Relaxed surfaces of MgSe2CuLi (P3m1)

Miller indices refer to the conventional cell with roughly a = 4.0 Å, c = 6.4 Å. A slab's termination, or an adsorbate's site, needn't be the most stable one. Unless it was free, the lattice is the bulk crystal's, which may come from another functional.

A (01-11) slab (5 Cu, 5 Li, 5 Mg and 10 Se atoms), relaxed in r2SCAN with the first 9 atoms held:
25
Lattice="3.9971 0 0 -1.9985 7.373 0 0 0 28.2808" pbc="T T F"
Se 0 3.517 11.378
Li 1.999 4.895 11.952
Cu 1.999 7.326 13.273
Se 1.999 1.346 13.839
Mg 0 3.262 14.127
Se 1.999 5.142 14.434
Li 0 6.52 15.008
Cu 1.999 1.578 16.329
Se 0 2.971 16.895
Se 0 5.561 7.623
Cu 1.999 4.247 7.697
Mg 0 0.026 8.231
Se 1.999 1.891 8.202
Li 0 3.217 8.896
Cu 0 5.634 10.066
Se 1.999 7.089 10.824
Mg 1.999 1.645 11.016
Mg 1.999 4.848 17.251
Se 0 6.772 17.445
Li 0 0.789 18.097
Cu 0 3.152 19.41
Se 1.999 4.604 20.008
Mg 0 6.519 20.034
Se 0 0.954 20.618
Li 1.999 2.348 21.104

A (11-20) slab (6 Cu, 6 Li, 6 Mg and 12 Se atoms), relaxed in r2SCAN:
30
Lattice="6.5099 0 0 0 6.9232 0 0 0 24.3127" pbc="T T F"
Li 2.426 2.327 6.784
Se 5.027 2.153 6.876
Se 1.624 4.765 7.058
Mg 6.463 6.873 7.594
Cu 3.907 4.156 7.718
Mg 0.076 3.5 8.813
Cu 4.014 1.635 8.948
Se 1.585 1.28 9.07
Li 2.486 5.871 9.151
Se 4.961 5.676 9.261
Se 4.949 2.225 11.115
Se 1.513 4.628 11.135
Li 2.442 2.302 11.168
Cu 3.96 4.534 11.273
Mg 6.497 6.902 11.284
Cu 3.96 1.072 13.04
Mg 6.497 3.44 13.029
Li 2.442 5.763 13.145
Se 1.513 1.166 13.178
Se 4.949 5.686 13.198
Se 4.961 2.215 15.052
Li 2.486 2.41 15.162
Se 1.585 4.741 15.243
Cu 4.014 5.097 15.365
Mg 0.076 0.038 15.5
Cu 3.907 0.694 16.595
Mg 6.463 3.411 16.718
Se 1.624 1.303 17.254
Se 5.027 5.615 17.437
Li 2.426 5.789 17.529

A (0001) slab (2 Cu, 2 Li, 2 Mg and 4 Se atoms), relaxed in r2SCAN with the first 4 atoms held:
10
Lattice="3.9971 0 0 -1.9985 3.4616 0 0 0 25.8134" pbc="T T F"
Se 0 2.308 11.197
Li 1.999 1.154 12.144
Cu 0 2.308 13.67
Se 1.999 1.154 14.634
Se 1.999 1.154 7.866
Cu 0 2.308 8.014
Mg 0 0 9.649
Mg 0 0 16.185
Se 0 2.308 17.749
Li 1.999 1.154 18.534

A (01-12) slab (6 Cu, 6 Li, 6 Mg and 12 Se atoms), relaxed in r2SCAN with the first 10 atoms held:
30
Lattice="3.9971 0 0 0 9.5031 0 0 0 26.8339" pbc="T T F"
Se 1.999 6.932 11.903
Li 0 8.421 12.003
Mg 0 5.053 12.217
Cu 0 1.645 12.472
Se 1.999 3.146 12.56
Se 0 9.454 14.274
Li 1.999 1.44 14.374
Mg 1.999 7.574 14.588
Cu 1.999 4.167 14.843
Se 0 5.668 14.931
Se 1.999 1.833 7.096
Li 0 3.321 7.137
Mg 0 0.149 7.684
Se 1.999 7.642 7.687
Cu 0 6.482 8.198
Se 0 4.418 9.449
Mg 1.999 2.486 9.728
Li 1.999 5.863 9.663
Cu 1.999 8.519 9.979
Se 0 0.625 10.251
Se 1.999 2.467 16.589
Li 0 3.981 16.78
Mg 0 0.586 17.002
Cu 0 6.583 17.321
Se 1.999 8.061 17.316
Cu 1.999 0.261 18.969
Se 0 4.931 19.135
Mg 1.999 3.07 19.159
Li 1.999 6.431 19.266
Se 0 1.212 19.818
